Relaxed structures from a DFT study of an O vacancy holding one H in amorphous In-Ga oxide (In:Ga = 2:1)

They can include metastable forms and reference structures, such as a clean host or a free molecule. Learned potentials proposed many of the starting structures, and made any amorphous part.

A periodic cell (Ga24HIn48O107, charge +1), relaxed in HSE06:
180
Lattice="13.1881 0 0 0 13.1881 0 0 0 13.1881" pbc="T T T"
O 0.798 4.481 0.018
In 0.787 10.813 0.088
In 2.486 0.633 0.193
In 8.185 1.074 0.218
Ga 0.278 6.42 0.449
O 7.54 7.445 0.429
O 10.108 13.057 0.371
O 11.905 10.931 0.473
O 10.644 8.293 0.697
O 2.11 6.773 0.76
O 3.638 3.7 0.881
O 8.271 10.292 0.934
In 11.85 0.923 1.034
O 2.423 11.811 1.011
Ga 8.872 8.539 1.067
Ga 3.956 10.676 1.108
In 9.951 4.111 1.195
O 6.312 2.031 1.294
O 0.702 0.608 1.384
O 11.762 3.004 1.367
O 7.51 4.879 1.492
Ga 0.096 3.936 1.706
Ga 11.801 9.492 1.692
O 7.67 13.005 1.827
O 8.934 2.441 1.858
O 5.636 8.519 1.874
O 3.614 0.961 1.987
O 0.395 9.83 2.061
In 9.367 11.889 2.132
O 12.89 5.721 2.165
In 3.368 7.576 2.261
O 5.191 11.376 2.348
In 5.691 0.246 2.401
Ga 7.051 3.339 2.418
In 6.77 6.736 2.433
O 4.705 6.092 2.607
O 3.148 9.581 2.65
O 10.06 5.395 2.836
O 8.335 8.307 2.845
O 10.863 0.224 2.95
In 3.371 2.973 2.9
In 6.739 10.032 2.905
O 1.291 3.55 2.977
O 10.834 10.547 2.982
In 1.995 13.117 3.031
O 11.835 8.138 3.326
O 5.394 3.514 3.424
Ga 11.541 6.278 3.472
In 9.593 1.792 3.737
In 0.768 8.951 3.842
O 1.916 7.211 3.92
O 8.386 10.877 3.891
O 7.909 3.153 4.136
In 9.888 8.863 4.115
Ga 3.81 10.228 4.235
In 11.972 12.024 4.154
In 1.306 5.182 4.319
Ga 4.986 5.302 4.32
O 6.945 5.86 4.275
O 0.43 0.004 4.419
O 5.689 0.705 4.4
O 2.631 1.475 4.441
O 3.065 11.881 4.458
O 3.237 4.447 4.592
In 8.896 5.061 4.633
O 10.581 3.367 4.705
O 5.523 9.812 4.737
O 12.551 5.617 4.88
O 10.007 6.885 5.026
O 13.136 10.402 5.106
O 8.888 0.481 5.196
In 6.181 2.577 5.251
O 2.532 9.445 5.438
O 4.656 6.871 5.466
In 4.059 0.219 5.611
Ga 1.182 1.254 5.693
In 8.908 11.599 5.817
In 2.802 7.426 6.045
O 11.013 11.915 5.991
O 5.465 4.425 6.079
O 9.849 9.471 6.108
Ga 11.364 3.036 6.276
Ga 6.326 9.561 6.376
In 1.54 11.151 6.35
O 12.499 1.529 6.523
O 1.614 5.745 6.499
O 7.298 8.046 6.481
O 4.551 2.035 6.638
O 1.598 2.797 6.712
In 3.416 3.872 6.689
In 6.259 6.245 6.714
O 8.307 5.392 6.783
In 12.747 6.3 6.822
O 7.182 11.127 6.829
O 2.093 13.129 6.756
Ga 8.863 1.214 6.859
In 9.278 7.465 6.933
In 11.769 10.006 6.86
O 7.322 2.18 7.043
O 12.927 8.332 7.268
O 4.753 12.378 7.328
O 9.955 2.596 7.355
O 12.152 4.207 7.519
O 9.487 12.97 7.847
In 11.66 13.122 7.756
O 13 11.477 7.85
O 10.934 6.758 8.066
O 2.859 7.662 8.097
O 5.44 9.576 8.112
In 8.399 3.822 8.187
In 0.327 2.721 8.318
O 2.467 10.627 8.261
In 5.675 1.841 8.388
Ga 6.109 11.562 8.399
O 3.662 4.724 8.587
Ga 3.619 9.219 8.616
In 3.202 12.732 8.672
O 5.885 6.531 8.795
O 11.072 9.64 8.874
O 8.672 8.2 8.992
Ga 11.457 5.106 9.139
In 2.051 5.896 9.103
O 13.125 6.157 9.065
Ga 12.236 8.018 9.143
O 6.55 0.103 9.188
O 12.432 1.209 9.317
O 6.56 3.54 9.325
O 3.888 1.433 9.386
O 9.58 4.999 9.488
O 7.859 10.905 9.502
Ga 9.416 9.844 9.586
O 8.752 2.095 9.703
In 6.599 8.216 9.674
In 0.788 10.877 9.754
O 1.517 12.862 9.782
In 8.508 12.988 9.794
O 1.467 3.446 9.894
O 4.683 11.647 10.002
Ga 9.336 6.745 10.069
O 0.383 8.875 10.127
In 5.247 5.071 10.171
O 11.79 3.765 10.393
O 3.887 8.889 10.401
Ga 2.957 2.355 10.647
O 10.39 13.082 10.552
Ga 0.192 0.46 10.836
In 10.582 2.034 10.798
O 10.986 7.233 10.779
O 7.752 6.769 10.936
Ga 7.628 2.886 10.98
O 2.141 6.321 11.146
O 3.908 3.809 11.324
In 5.541 13.082 11.339
O 6.339 9.284 11.444
O 9.635 10.161 11.411
Ga 4.045 10.482 11.401
O 12.927 11.932 11.44
In 2.122 8.338 11.532
O 2.133 10.565 11.532
In 0.191 3.35 11.626
O 1.531 1.619 11.718
O 6.554 1.656 11.811
O 6.62 4.221 11.834
O 7.65 12.631 11.843
H 13.044 8.787 11.951
In 10.899 11.727 12.038
O 4.018 1.151 12.136
O 12.209 1.532 12.09
O 4.906 6.299 12.134
In 7.705 10.641 12.105
O 9.109 2.669 12.275
Ga 11.255 6.851 12.625
In 7.816 5.629 12.66
O 4.918 11.478 12.711
In 3.115 5.286 12.777
O 0.393 8.725 12.764
In 5.153 2.861 12.902
O 9.916 5.556 12.905
In 5.533 8.075 12.942
O 3.723 9.152 13.128

A periodic cell (Ga24HIn48O107, charge +1), relaxed in r2SCAN:
180
Lattice="13.1881 0 0 0 13.1881 0 0 0 13.1881" pbc="T T T"
In 2.511 0.909 0.248
In 8.25 1.052 0.183
O 12.011 10.429 0.172
In 0.861 10.877 0.195
O 10.273 12.975 0.347
O 7.328 7.372 0.528
O 2.633 11.936 0.63
O 3.526 3.515 0.842
O 10.605 8.034 0.889
Ga 4.318 11.15 0.851
In 11.91 1.025 1.027
O 2.587 6.796 1.025
Ga 8.762 8.503 0.961
O 8.229 10.277 0.965
In 9.927 4.164 1.109
O 6.357 1.993 1.262
O 11.809 3.143 1.269
Ga 0.831 6.917 1.268
O 0.461 8.696 1.336
O 0.764 0.723 1.391
O 7.563 4.812 1.495
Ga 0.138 4.087 1.606
Ga 11.809 9.272 1.599
O 9.025 2.416 1.799
O 7.788 13.038 1.876
O 5.515 8.466 2.017
O 3.65 0.838 2.06
O 12.837 5.856 2.105
In 9.461 11.88 2.105
In 5.774 0.239 2.414
Ga 7.099 3.27 2.405
In 6.822 6.667 2.499
O 0.577 11.174 2.538
O 5.16 11.376 2.469
O 4.823 5.891 2.632
O 10.102 5.392 2.805
In 3.657 7.538 2.762
O 8.307 8.279 2.797
O 10.921 10.487 2.798
O 10.971 0.225 2.904
In 3.34 2.872 2.927
O 1.288 3.659 2.924
In 6.771 10.02 2.878
In 1.929 12.918 3.025
O 2.954 9.444 3.123
O 5.419 3.371 3.427
O 11.921 8.216 3.359
Ga 11.507 6.357 3.539
In 0.876 9.205 3.538
In 9.68 1.757 3.679
O 8.494 10.823 3.84
In 9.886 8.926 4.019
In 12.206 11.93 3.965
O 7.96 3.089 4.107
O 1.831 7.211 4.073
Ga 5.033 5.132 4.333
O 6.992 5.789 4.341
In 1.32 5.112 4.447
O 0.45 0.103 4.493
O 5.764 0.569 4.452
O 2.695 1.425 4.454
Ga 3.878 10.197 4.515
O 3.256 4.361 4.618
In 8.97 5.001 4.619
O 3.009 11.795 4.648
O 10.604 3.365 4.696
O 5.635 9.789 4.703
O 12.537 5.569 4.88
O 10.067 6.903 4.939
O 8.913 0.472 5.128
In 6.25 2.464 5.236
O 0.179 10.307 5.196
O 4.569 6.809 5.383
In 4.079 0.171 5.643
Ga 1.23 1.262 5.701
In 9.046 11.601 5.745
O 11.152 11.896 5.839
O 9.875 9.477 6.037
O 5.533 4.354 6.075
In 2.736 7.382 6.155
O 3.109 9.486 6.153
Ga 11.381 3.035 6.272
O 7.337 8.028 6.309
Ga 6.422 9.57 6.336
In 1.609 11.193 6.462
O 12.506 1.546 6.594
O 4.617 1.965 6.642
O 1.587 2.858 6.64
O 1.585 5.679 6.634
In 6.287 6.242 6.618
In 3.493 3.769 6.686
O 8.358 5.391 6.749
O 7.257 11.17 6.694
Ga 8.902 1.176 6.796
In 12.691 6.304 6.82
In 9.284 7.517 6.848
In 11.81 10.04 6.786
O 2.122 0.011 6.869
O 7.354 2.116 7.046
O 9.981 2.544 7.347
O 12.859 8.323 7.282
O 4.745 12.296 7.404
O 12.118 4.231 7.525
O 9.495 12.897 7.758
In 11.652 13.136 7.82
O 12.964 11.502 7.922
O 10.842 6.751 8.021
O 5.496 9.62 8.033
In 8.412 3.783 8.119
In 0.319 2.718 8.273
O 2.616 7.695 8.283
Ga 3.613 9.305 8.271
Ga 6.269 11.588 8.259
In 5.704 1.851 8.421
O 2.383 10.693 8.446
O 3.748 4.646 8.548
O 5.764 6.591 8.656
O 10.899 9.65 8.754
In 3.206 12.749 8.781
O 8.496 8.211 8.943
In 1.969 5.59 9.018
O 13.051 6.185 9.089
Ga 12.02 8.052 9.067
O 6.519 0.076 9.226
Ga 11.417 5.138 9.17
O 3.859 1.507 9.336
O 6.613 3.556 9.31
O 12.474 1.276 9.368
O 7.755 10.952 9.407
O 9.534 4.94 9.459
Ga 9.276 9.843 9.551
O 8.778 2.037 9.678
In 6.371 8.26 9.688
O 1.458 3.553 9.816
In 8.581 12.983 9.763
Ga 9.097 6.678 9.882
In 0.653 10.984 9.852
O 1.525 12.913 9.925
In 5.3 5.12 10.128
O 0.07 8.962 10.105
O 3.961 8.882 10.16
O 4.434 11.715 10.313
O 11.763 3.823 10.426
O 10.566 13.016 10.368
Ga 2.991 2.419 10.646
O 10.805 7.206 10.603
In 1.934 8.195 10.556
In 10.635 2.018 10.751
O 7.51 6.579 10.775
Ga 0.222 0.583 10.933
Ga 7.682 2.885 10.963
O 2.127 6.251 11.052
O 3.916 3.884 11.302
Ga 3.819 10.327 11.321
O 9.521 10.265 11.342
In 5.578 13.136 11.325
O 6.37 9.246 11.506
O 1.919 10.17 11.527
In 0.195 3.533 11.635
O 13.003 12.071 11.641
O 1.533 1.829 11.724
O 6.598 1.658 11.792
O 6.573 4.157 11.823
O 7.965 12.736 11.786
In 10.932 11.678 11.984
O 4.013 1.22 12.069
O 12.226 1.633 12.112
O 9.159 2.683 12.241
O 4.908 6.303 12.163
In 7.55 10.785 12.2
H 8.973 8.187 12.289
Ga 10.325 7.286 12.371
In 7.626 5.645 12.645
In 3.089 5.287 12.779
O 9.757 5.577 12.778
In 5.174 2.861 12.888
In 5.411 8.097 13.025
O 4.005 9.623 13.047
O 5.673 11.845 12.972
O 0.882 4.704 13.175

A periodic cell (Ga24HIn48O107, charge +1), relaxed in HSE06:
180
Lattice="13.1881 0 0 0 13.1881 0 0 0 13.1881" pbc="T T T"
In 2.515 0.808 0.196
In 8.237 1.039 0.205
O 11.97 10.557 0.334
In 0.798 11.004 0.387
O 10.231 13.007 0.374
O 7.375 7.326 0.478
O 2.711 11.893 0.513
O 2.449 6.946 0.778
O 3.655 3.655 0.888
O 10.63 8.096 0.851
In 11.89 1.042 1.015
Ga 8.788 8.476 0.954
O 8.258 10.252 0.985
Ga 4.304 11.023 0.971
In 9.95 4.135 1.162
O 0.739 0.63 1.29
O 6.34 1.984 1.297
O 11.817 3.132 1.3
Ga 0.146 4.13 1.535
O 7.548 4.796 1.476
O 0.447 8.869 1.557
Ga 0.903 7.096 1.748
Ga 11.788 9.3 1.71
O 9.008 2.407 1.813
O 5.62 8.507 1.895
O 7.767 13.001 1.88
O 3.6 0.893 2.048
O 12.767 5.878 1.976
In 9.475 11.889 2.137
In 5.761 0.249 2.431
Ga 7.075 3.282 2.419
In 3.697 7.667 2.385
In 6.832 6.648 2.454
O 4.802 6.006 2.641
O 0.678 11.352 2.614
O 5.17 11.359 2.583
O 3.098 9.616 2.719
O 10.033 5.373 2.825
O 8.316 8.255 2.789
O 10.954 0.251 2.911
In 3.36 2.946 2.912
O 1.322 3.749 2.858
In 6.831 9.98 2.889
O 10.934 10.547 2.9
In 1.895 13.112 3.082
O 11.724 8.16 3.339
O 5.412 3.438 3.436
Ga 11.463 6.322 3.472
O 1.752 7.224 3.491
In 1.154 9.474 3.602
In 9.649 1.756 3.696
O 8.493 10.801 3.867
In 12.193 12 4.01
O 7.934 3.085 4.118
In 9.863 8.894 4.06
Ga 3.975 10.37 4.165
Ga 5.025 5.217 4.336
O 6.98 5.806 4.313
O 5.72 0.627 4.447
In 1.351 5.204 4.356
O 0.38 0.256 4.488
O 2.681 1.506 4.48
O 3.258 4.416 4.613
In 8.924 4.997 4.649
O 3.05 11.886 4.572
O 10.573 3.358 4.691
O 5.594 9.723 4.699
O 12.555 5.615 4.794
O 9.996 6.855 5.001
O 8.911 0.457 5.15
O 0.086 10.4 5.155
In 6.223 2.505 5.252
O 4.63 6.824 5.447
O 2.668 9.433 5.416
In 4.063 0.21 5.667
Ga 1.225 1.303 5.751
In 9.021 11.586 5.772
O 11.119 11.911 5.887
O 5.51 4.368 6.074
In 2.852 7.494 6.143
O 9.863 9.466 6.073
Ga 11.36 3.026 6.256
O 1.586 5.875 6.405
Ga 6.342 9.534 6.355
In 1.629 11.139 6.41
O 7.287 8.017 6.475
O 12.496 1.57 6.618
O 4.601 1.99 6.662
O 1.589 2.869 6.718
In 3.476 3.793 6.677
In 6.264 6.207 6.7
In 12.699 6.331 6.733
O 7.203 11.132 6.665
Ga 8.892 1.173 6.815
O 8.302 5.365 6.794
In 11.8 10.033 6.789
O 2.116 13.151 6.837
In 9.269 7.488 6.869
O 7.325 2.085 7.059
O 9.949 2.57 7.328
O 12.857 8.327 7.26
O 12.137 4.249 7.435
O 4.762 12.325 7.424
In 11.683 13.105 7.749
O 9.505 12.916 7.788
O 12.991 11.459 7.899
O 10.864 6.749 8.033
O 5.454 9.601 8.124
In 8.382 3.76 8.156
O 2.835 7.644 8.181
In 0.274 2.741 8.318
O 2.449 10.592 8.322
Ga 6.287 11.569 8.255
In 5.685 1.784 8.432
O 3.699 4.713 8.52
Ga 3.636 9.212 8.644
O 5.803 6.564 8.745
O 11.001 9.654 8.82
In 3.199 12.682 8.782
O 13.099 6.149 8.987
O 8.638 8.198 8.969
Ga 11.462 5.088 9.078
In 1.999 5.716 9.053
Ga 12.098 8.012 9.055
O 6.491 0.019 9.276
O 12.524 1.161 9.318
O 3.84 1.447 9.336
O 6.562 3.513 9.319
O 7.837 10.936 9.334
O 9.601 4.903 9.43
Ga 9.363 9.863 9.578
O 8.747 2.034 9.678
In 6.603 8.198 9.65
O 1.488 3.534 9.811
In 0.615 10.867 9.831
In 8.557 12.966 9.785
Ga 9.253 6.646 9.89
O 1.541 12.715 9.941
O 0.187 8.856 10.107
In 5.264 5.091 10.161
O 11.844 3.694 10.252
O 3.709 8.877 10.444
O 4.329 11.708 10.435
O 10.489 13.055 10.463
Ga 2.984 2.4 10.618
O 10.931 7.154 10.638
In 10.606 1.998 10.761
O 7.668 6.559 10.783
Ga 0.214 0.476 10.875
Ga 7.646 2.846 10.971
O 2.039 6.208 11.092
In 1.809 8.166 11.2
O 3.902 3.854 11.3
O 6.455 9.225 11.418
O 9.522 10.287 11.372
In 5.566 13.085 11.419
Ga 3.638 10.415 11.5
O 1.543 1.682 11.637
In 0.207 3.406 11.572
O 12.927 12.003 11.573
O 6.584 1.639 11.838
O 6.586 4.166 11.821
O 1.764 10.161 11.781
O 7.874 12.703 11.796
In 10.909 11.694 12.037
O 4.038 1.235 12.107
O 12.222 1.603 12.083
O 4.848 6.299 12.089
O 9.137 2.651 12.234
H 9.03 8.123 12.249
In 7.548 10.761 12.253
Ga 10.399 7.249 12.393
In 7.739 5.589 12.626
In 3.03 5.257 12.786
O 9.844 5.532 12.819
In 5.179 2.876 12.901
In 5.497 8.069 12.866
O 0.966 4.439 13.107
O 4.046 9.541 13.091
O 5.65 11.76 13.061
